Relaxed structures from a DFT study of an ordered monolayer of the thiol C10H5F17S (R-SH → RS* + H*, R = 1H,1H,2H,2H-perfluorodecyl, H* on a surface anion) on bare Cu2O(111)

They can include metastable forms, forms that only their symmetry keeps from distorting, and reference structures, such as a clean host or a free molecule. Many lattices were held, and may come from another functional. Learned potentials proposed many of the starting structures, and made any amorphous part.

A slab (20 C, 48 Cu, 34 F, 10 H, 24 O and 2 S atoms), relaxed in rev-vdW-DF2 with the first 36 atoms held:
138
Lattice="8.9736 5.1809 0 0 10.3618 0 0 0 42" pbc="T T F"
O 0.509 6.92 1
O 6.491 6.92 1
O 3.5 12.101 1
Cu 1.951 7.784 1.627
Cu 7.934 7.784 1.627
Cu 4.942 12.965 1.627
Cu 2.124 2.662 1.716
Cu 0.387 5.258 1.687
Cu 6.369 5.258 1.687
Cu 5.116 7.843 1.716
Cu 3.378 10.439 1.687
Cu 8.107 13.024 1.716
O 0.505 3.472 2.111
O 3.496 8.653 2.111
O 6.487 13.834 2.111
Cu 3.972 4.684 2.224
Cu 0.98 9.865 2.224
Cu 6.963 9.865 2.224
O 2.842 5.576 3.472
O 8.824 5.576 3.472
O 5.833 10.757 3.472
Cu 0.05 3.676 3.914
Cu 6.032 3.676 3.914
Cu 3.041 8.857 3.914
Cu 1.334 1.229 4.211
Cu 1.334 6.399 4.158
Cu 4.325 6.41 4.211
Cu 7.316 6.399 4.158
Cu 4.325 11.579 4.158
Cu 7.316 11.591 4.211
Cu 2.772 3.872 4.253
Cu 5.763 9.053 4.253
Cu 8.754 14.234 4.253
O 2.842 2.11 4.836
O 5.833 7.291 4.836
O 8.824 12.472 4.836
O 5.785 3.873 5.765
O 8.747 8.918 5.77
O 2.714 9.11 5.766
Cu 7.346 4.744 6.349
Cu 1.257 4.678 6.438
Cu 4.29 4.774 6.443
Cu 2.75 7.391 6.488
Cu 7.28 9.84 6.474
Cu 4.231 9.929 6.498
Cu 5.81 12.5 6.472
Cu 8.737 7.236 6.61
Cu 1.23 9.876 6.602
Cu 3.014 2.27 6.676
Cu 5.718 7.236 6.707
Cu 8.723 12.475 6.688
O 2.749 5.628 7.073
O 5.786 10.749 7.128
O 8.742 5.531 7.4
O 3.236 2.498 8.516
O 8.739 12.427 8.541
O 5.604 7.302 8.57
Cu 1.47 3.105 8.756
Cu 7.594 5.058 8.791
Cu 8.839 10.547 8.805
Cu 4.768 3.521 8.942
Cu 7.228 8.135 8.877
Cu 4.165 8.45 8.89
Cu 3.022 11.049 8.903
Cu 2.495 5.613 8.955
Cu 1.246 8.253 8.973
Cu 5.629 10.655 9.028
O 8.822 8.817 9.428
O 2.631 9.344 9.668
Cu 7.26 12.369 9.693
O 6.121 4.582 9.86
Cu 4.693 6.18 9.925
H 2.712 9.35 10.646
H 6.333 4.157 10.718
S 5.704 11.625 11.005
H 3.354 3.472 11.133
S 2.871 5.875 11.079
H 0.818 3.798 11.3
H 6.93 9.603 11.657
F 1.856 1.425 11.833
C 2.899 4.186 11.837
F 8.132 7.235 12.098
C 1.471 3.767 12.193
C 6.629 10.52 12.183
H 7.541 11.059 12.479
F 5.17 8.092 12.592
F 3.651 9.709 12.556
H 3.535 4.246 12.733
F 8.679 15.147 12.696
C 1.419 2.367 12.758
H 1.052 4.452 12.949
C 8.959 7.116 13.181
C 4.721 9.194 13.284
C 5.82 10.226 13.447
C 8.791 5.658 13.751
F 2.081 7.936 13.804
H 5.358 11.144 13.84
F 2.244 2.256 13.863
F 6.356 13.924 13.898
F 6.478 6.126 14.034
F 8.533 8.009 14.14
F 3.69 6.44 14.151
H 6.51 9.844 14.216
F 0.906 10.491 14.488
C 3.094 7.568 14.64
C 7.523 5.509 14.656
C 4.165 8.712 14.67
F 0.71 5.963 14.979
C 7.087 14.391 14.959
F 8.188 13.602 15.096
F 3.624 9.802 15.303
F 5.232 8.273 15.413
F 4.401 2.61 15.485
F 2.438 4.836 15.801
F 7.777 6.134 15.845
C 1.602 5.891 16.018
C 2.465 7.213 16.041
F 6.232 11.906 16.163
C 6.225 3.927 16.272
F 5.348 4.973 16.296
F 1.682 8.254 16.442
F 7.969 9.572 16.353
C 5.404 12.968 16.409
F 0.771 3.225 17.013
F 3.465 7.041 16.954
C 0.796 5.608 17.338
C 8.935 9.46 17.314
F 7.065 14.383 17.343
F 8.899 11.817 17.559
F 3.952 11.648 17.735
C 4.747 12.738 17.811
F 3.994 3.443 18.163
F 1.682 5.546 18.375
F 7.487 7.978 18.453
C 8.204 9.107 18.652
F 5.684 12.525 18.757
F 7.36 10.096 19.019
F 0.116 3.708 19.647

A slab (20 C, 48 Cu, 34 F, 10 H, 24 O and 2 S atoms), relaxed in rev-vdW-DF2 with the first 36 atoms held:
138
Lattice="8.9736 5.1809 0 0 10.3618 0 0 0 42" pbc="T T F"
O 0.509 6.92 1
O 6.491 6.92 1
O 3.5 12.101 1
Cu 1.951 7.784 1.627
Cu 7.934 7.784 1.627
Cu 4.942 12.965 1.627
Cu 2.124 2.662 1.716
Cu 0.387 5.258 1.687
Cu 6.369 5.258 1.687
Cu 5.116 7.843 1.716
Cu 3.378 10.439 1.687
Cu 8.107 13.024 1.716
O 0.505 3.472 2.111
O 3.496 8.653 2.111
O 6.487 13.834 2.111
Cu 3.972 4.684 2.224
Cu 0.98 9.865 2.224
Cu 6.963 9.865 2.224
O 2.842 5.576 3.472
O 8.824 5.576 3.472
O 5.833 10.757 3.472
Cu 0.05 3.676 3.914
Cu 6.032 3.676 3.914
Cu 3.041 8.857 3.914
Cu 1.334 1.229 4.211
Cu 1.334 6.399 4.158
Cu 4.325 6.41 4.211
Cu 7.316 6.399 4.158
Cu 4.325 11.579 4.158
Cu 7.316 11.591 4.211
Cu 2.772 3.872 4.253
Cu 5.763 9.053 4.253
Cu 8.754 14.234 4.253
O 2.842 2.11 4.836
O 5.833 7.291 4.836
O 8.824 12.472 4.836
O 5.74 3.825 5.778
O 2.8 9.028 5.777
O 8.69 9.005 5.758
Cu 4.23 4.712 6.423
Cu 7.286 4.686 6.394
Cu 1.215 4.689 6.47
Cu 2.793 7.322 6.519
Cu 8.728 7.299 6.525
Cu 1.318 9.863 6.538
Cu 7.239 9.891 6.522
Cu 5.754 12.454 6.467
Cu 4.261 9.881 6.566
Cu 2.798 2.095 6.688
Cu 5.767 7.123 6.695
Cu 8.76 12.504 6.69
O 2.729 5.572 7.13
O 8.773 5.544 7.176
O 5.755 10.756 7.255
O 2.664 2.138 8.525
O 8.748 12.525 8.543
O 5.78 6.962 8.554
Cu 1.048 3.025 8.847
Cu 8.082 5.296 8.864
Cu 4.304 8.006 8.916
Cu 2.721 10.695 8.877
Cu 2.672 5.251 8.983
Cu 1.367 8.11 9.002
Cu 7.228 8.06 8.963
Cu 8.75 10.711 8.968
Cu 5.848 11.318 9.036
O 2.882 8.991 9.704
O 8.598 9.033 9.666
Cu 7.358 13.144 9.777
Cu 5.102 5.752 9.949
Cu 4.033 12.659 9.95
O 7.029 4.81 10.315
S 3.569 4.415 10.744
H 2.946 9.05 10.679
H 6.331 9.675 11.102
S 5.876 12.129 11.112
H 7.417 5.006 11.189
H 1.282 2.797 11.271
C 6.497 10.508 11.801
H 7.584 10.637 11.879
F 0.121 0.763 12.206
C 1.811 2.958 12.229
C 2.464 4.342 12.236
H 1.722 5.15 12.16
H 2.586 2.176 12.332
F 4.899 8.212 12.374
F 3.608 10 12.507
H 3.088 4.492 13.125
F 8.65 8.737 13.105
C 4.675 9.348 13.13
C 5.905 10.224 13.18
C 0.795 2.765 13.327
F 6.896 6.525 13.444
C 0.309 1.287 13.465
H 5.644 11.155 13.711
F 2.094 8.11 13.794
H 6.65 9.695 13.792
F 8.109 14.284 13.891
F 3.717 6.629 14.116
F 1.311 10.937 14.066
F 5.538 4.264 14.303
C 7.953 6.27 14.277
F 1.299 3.129 14.558
C 3.141 7.767 14.606
C 4.208 8.905 14.553
C 7.786 4.828 14.867
F 0.71 6.284 15.174
F 5.314 8.468 15.235
F 3.714 10.01 15.191
F 7.929 7.158 15.311
C 6.337 4.501 15.386
F 4.157 2.428 15.625
F 6.926 12.581 15.707
F 2.485 5.111 15.816
F 8.657 15.059 15.905
F 5.858 5.583 16.064
C 1.696 6.177 16.117
C 2.591 7.465 16.051
C 6.287 13.615 16.341
F 1.867 8.536 16.477
F 8.229 9.737 16.652
C 4.853 13.144 16.746
F 3.652 7.29 16.891
F 5.507 10.877 17.252
F 1.083 3.516 17.381
F 4.216 3.817 17.365
C 1.024 5.911 17.512
F 6.95 13.914 17.494
C 0.234 4.559 17.605
C 4.806 11.928 17.734
F 0.152 6.928 17.774
F 3.515 11.558 17.885
F 1.996 5.903 18.471
F 7.835 8.303 18.884
F 5.302 12.271 18.94
C 8.52 9.465 18.985
F 7.655 10.448 19.314
F 0.467 4.164 19.964

A slab (48 Cu and 24 O atoms), relaxed in rev-vdW-DF2 with the first 36 atoms held:
72
Lattice="8.9736 5.1809 0 0 10.3618 0 0 0 42" pbc="T T F"
O 0.509 6.92 1
O 6.491 6.92 1
O 3.5 12.101 1
Cu 1.951 7.784 1.627
Cu 7.934 7.784 1.627
Cu 4.942 12.965 1.627
Cu 2.124 2.662 1.716
Cu 0.387 5.258 1.687
Cu 6.369 5.258 1.687
Cu 5.116 7.843 1.716
Cu 3.378 10.439 1.687
Cu 8.107 13.024 1.716
O 0.505 3.472 2.111
O 3.496 8.653 2.111
O 6.487 13.834 2.111
Cu 3.972 4.684 2.224
Cu 0.98 9.865 2.224
Cu 6.963 9.865 2.224
O 2.842 5.576 3.472
O 8.824 5.576 3.472
O 5.833 10.757 3.472
Cu 0.05 3.676 3.914
Cu 6.032 3.676 3.914
Cu 3.041 8.857 3.914
Cu 1.334 1.229 4.211
Cu 1.334 6.399 4.158
Cu 4.325 6.41 4.211
Cu 7.316 6.399 4.158
Cu 4.325 11.579 4.158
Cu 7.316 11.591 4.211
Cu 2.772 3.872 4.253
Cu 5.763 9.053 4.253
Cu 8.754 14.234 4.253
O 2.842 2.11 4.836
O 5.833 7.291 4.836
O 8.824 12.472 4.836
O 5.816 3.88 5.775
O 8.758 8.859 5.783
O 2.669 9.025 5.76
Cu 4.203 9.931 6.303
Cu 1.266 4.652 6.384
Cu 7.29 9.845 6.354
Cu 5.811 12.511 6.434
Cu 4.273 4.662 6.464
Cu 2.739 7.302 6.477
Cu 7.327 4.65 6.598
Cu 8.734 7.135 6.568
Cu 1.19 9.855 6.574
Cu 2.649 1.936 6.675
Cu 5.787 7.055 6.702
Cu 8.828 12.362 6.695
O 5.766 10.745 6.973
O 2.766 5.548 7.098
O 8.743 5.489 7.422
Cu 5.644 9.523 8.418
O 2.473 1.754 8.524
O 5.727 6.661 8.553
O 8.854 12.225 8.558
Cu 2.267 4.811 8.785
Cu 3.934 2.826 8.951
Cu 5.614 4.854 8.975
Cu 1.499 7.874 8.977
Cu 8.68 10.422 9.042
Cu 7.212 12.99 8.969
Cu 1.009 2.737 9.09
Cu 4.297 7.692 9.132
Cu 7.167 7.741 9.059
Cu 3.032 10.397 9.068
Cu 5.403 11.476 9.72
O 5.61 13.527 9.745
O 2.933 8.699 9.756
O 8.51 8.749 9.762

A slab (10 C, 32 Cu, 17 F, 5 H, 16 O and 1 S atoms), relaxed in rev-vdW-DF2 with the first 24 atoms held:
81
Lattice="0 10.3618 0 -5.9824 0 0 0 0 42" pbc="T T F"
O -2.482 1.739 1
O -5.474 6.92 1
Cu -1.04 2.603 1.627
Cu -4.031 7.784 1.627
Cu -2.604 0.077 1.687
Cu -3.858 2.662 1.716
Cu -5.595 5.258 1.687
Cu -0.867 7.843 1.716
O -5.477 3.472 2.111
O -2.486 8.653 2.111
Cu -2.011 4.684 2.224
Cu -5.002 9.865 2.224
O -0.15 0.395 3.472
O -3.141 5.576 3.472
Cu -5.933 3.676 3.914
Cu -2.941 8.857 3.914
Cu -4.649 1.229 4.211
Cu -1.657 1.218 4.158
Cu -4.649 6.399 4.158
Cu -1.658 6.41 4.211
Cu -3.211 3.872 4.253
Cu -0.219 9.053 4.253
O -3.14 2.11 4.836
O -0.149 7.291 4.836
O -0.225 3.896 5.751
O -3.221 8.939 5.796
Cu -4.673 4.814 6.353
Cu -0.217 2.159 6.464
Cu -4.702 9.864 6.478
Cu -1.738 9.864 6.49
Cu -1.705 4.731 6.555
Cu -3.246 7.233 6.632
Cu -3.083 2.216 6.693
Cu -0.235 7.194 6.681
O -0.224 0.406 7.138
O -3.211 5.499 7.363
O -3.016 2.407 8.539
O -0.312 7.2 8.544
Cu -4.057 4.221 8.644
Cu -4.743 8.224 8.712
Cu -1.792 8.265 8.788
Cu -3.132 0.617 8.91
Cu -1.312 3.061 8.89
Cu -0.145 0.163 9.016
Cu -0.172 5.431 9.036
O -3.275 9.174 9.51
O -5.699 3.751 9.642
Cu -5.635 2.133 10.533
H -3.423 9.124 10.482
S -5.543 0.098 11.135
H -0.945 7.95 11.108
F -2.46 5.743 11.622
H -1.935 10.257 11.66
C -0.931 8.352 12.14
C -1.009 9.88 12.117
F -3.293 8.108 12.362
H -5.969 8.027 12.601
F -4.133 3.798 12.746
C -2.029 6.148 12.86
C -2.066 7.712 12.899
F -0.731 5.743 13.016
H -0.928 10.3 13.129
F -1.999 3.354 13.188
F -3.431 1.099 13.71
C -3.144 3.914 13.682
C -2.89 5.44 13.956
F -4.1 6.07 14.04
F -5.458 1.864 14.218
F -2.069 8.115 14.219
F -4.812 9.219 14.607
C -4.18 1.708 14.678
C -3.57 3.123 14.969
F -2.244 5.563 15.154
F -4.499 3.862 15.644
F -2.469 2.957 15.76
C -5.105 9.858 15.766
F -0.431 10.183 15.762
C -4.214 0.77 15.932
F -2.95 0.348 16.201
F -4.87 9.019 16.795
F -4.69 1.471 17.003

A slab (10 C, 32 Cu, 17 F, 5 H, 16 O and 1 S atoms), relaxed in rev-vdW-DF2 with the first 24 atoms held:
81
Lattice="0 10.3618 0 -5.9824 0 0 0 0 42" pbc="T T F"
O -2.482 1.739 1
O -5.474 6.92 1
Cu -1.04 2.603 1.627
Cu -4.031 7.784 1.627
Cu -2.604 0.077 1.687
Cu -3.858 2.662 1.716
Cu -5.595 5.258 1.687
Cu -0.867 7.843 1.716
O -5.477 3.472 2.111
O -2.486 8.653 2.111
Cu -2.011 4.684 2.224
Cu -5.002 9.865 2.224
O -0.15 0.395 3.472
O -3.141 5.576 3.472
Cu -5.933 3.676 3.914
Cu -2.941 8.857 3.914
Cu -4.649 1.229 4.211
Cu -1.657 1.218 4.158
Cu -4.649 6.399 4.158
Cu -1.658 6.41 4.211
Cu -3.211 3.872 4.253
Cu -0.219 9.053 4.253
O -3.14 2.11 4.836
O -0.149 7.291 4.836
O -0.2 3.897 5.752
O -3.254 8.96 5.789
Cu -4.642 4.819 6.331
Cu -0.219 2.158 6.451
Cu -1.672 4.747 6.548
Cu -4.739 9.87 6.477
Cu -1.767 9.873 6.479
Cu -3.254 7.264 6.629
Cu -3.066 2.252 6.697
Cu -0.26 7.226 6.683
O -0.258 0.412 7.136
O -3.178 5.527 7.338
O -2.966 2.481 8.54
O -0.391 7.258 8.541
Cu -4.028 4.344 8.646
Cu -4.839 8.29 8.764
Cu -1.874 8.327 8.811
Cu -3.152 0.7 8.942
Cu -1.247 3.113 8.894
Cu -0.365 0.209 9.022
Cu -0.168 5.495 9.046
O -3.37 9.253 9.527
O -5.619 3.815 9.638
Cu -5.427 2.123 10.369
H -3.448 9.189 10.505
S -5.711 0.142 11.132
F -1.361 7.695 11.703
H -2.071 0.45 11.818
C -1.117 0.302 12.347
F -3.22 8.683 12.424
F -2.006 5.123 12.683
F -3.962 6.171 12.754
C -1.938 8.28 12.81
H -0.922 1.21 12.931
F -4.431 3.481 13.26
C -1.158 9.472 13.311
C -2.843 5.861 13.47
H -0.138 9.134 13.555
C -2.102 7.177 13.894
F -2.471 2.842 14.08
F -4.528 0.787 14.22
F -0.844 6.842 14.322
H -1.637 9.783 14.252
C -3.631 3.511 14.362
C -3.279 4.995 14.707
F -2.787 7.73 14.952
F -4.384 5.564 15.275
C -4.225 1.215 15.484
C -4.376 2.768 15.539
F -5.702 3.082 15.479
F -2.261 4.987 15.618
F -2.933 0.883 15.766
F -0.441 0.583 16.228
F -4.82 9.457 16.346
C -5.11 0.409 16.486
F -3.877 3.19 16.738
F -4.857 0.783 17.757

A slab (10 C, 32 Cu, 17 F, 5 H, 16 O and 1 S atoms), relaxed in rev-vdW-DF2 with the first 24 atoms held:
81
Lattice="0 10.3618 0 -5.9824 0 0 0 0 42" pbc="T T F"
O -2.482 1.739 1
O -5.474 6.92 1
Cu -1.04 2.603 1.627
Cu -4.031 7.784 1.627
Cu -2.604 0.077 1.687
Cu -3.858 2.662 1.716
Cu -5.595 5.258 1.687
Cu -0.867 7.843 1.716
O -5.477 3.472 2.111
O -2.486 8.653 2.111
Cu -2.011 4.684 2.224
Cu -5.002 9.865 2.224
O -0.15 0.395 3.472
O -3.141 5.576 3.472
Cu -5.933 3.676 3.914
Cu -2.941 8.857 3.914
Cu -4.649 1.229 4.211
Cu -1.657 1.218 4.158
Cu -4.649 6.399 4.158
Cu -1.658 6.41 4.211
Cu -3.211 3.872 4.253
Cu -0.219 9.053 4.253
O -3.14 2.11 4.836
O -0.149 7.291 4.836
O -0.283 3.812 5.759
O -3.174 8.996 5.779
Cu -1.78 4.73 6.419
Cu -0.201 2.088 6.468
Cu -4.769 4.68 6.456
Cu -3.243 7.287 6.506
Cu -4.665 9.828 6.518
Cu -1.667 9.845 6.485
Cu -3.113 1.925 6.687
Cu -0.323 7.182 6.694
O -0.171 0.363 7.18
O -3.3 5.565 7.176
O -3.062 1.677 8.542
O -0.454 7.013 8.54
Cu -2.868 4.63 8.774
Cu -4.713 7.712 8.857
Cu -3.161 10.21 8.932
Cu -1.514 2.628 8.99
Cu -4.564 2.699 8.983
Cu -0.318 5.213 8.973
Cu -0.095 0.271 9.062
O -0.063 3.533 9.646
O -3.183 8.461 9.711
Cu -0.987 8.408 9.803
H -3.466 8.565 10.646
S -0.162 9.954 11.116
H -2.402 0.531 11.357
H -0.759 2.482 11.459
C -1.507 0.503 11.997
F -1.443 4.721 12.072
F -3.369 2.568 12.298
C -1.066 1.924 12.36
F -3.955 5.239 12.511
H -1.74 10.276 12.896
H -0.202 1.915 13.046
C -2.194 2.673 13.037
F -4.231 7.937 13.008
C -1.933 4.197 13.239
F -1.865 7.015 13.514
C -3.199 5.034 13.636
F -4.324 0.128 13.887
F -0.975 4.341 14.208
F -2.453 2.132 14.284
C -2.86 6.435 14.252
C -4.083 7.419 14.269
F -3.94 4.337 14.544
F -5.211 6.732 14.594
F -0.103 9.38 14.651
C -4.834 9.831 14.964
C -3.919 8.606 15.285
F -2.622 9.034 15.265
F -2.421 6.26 15.533
F -5.567 1.621 15.645
C -4.98 0.502 16.131
F -4.214 8.152 16.537
F -3.771 0.827 16.636
F -5.754 0.006 17.118
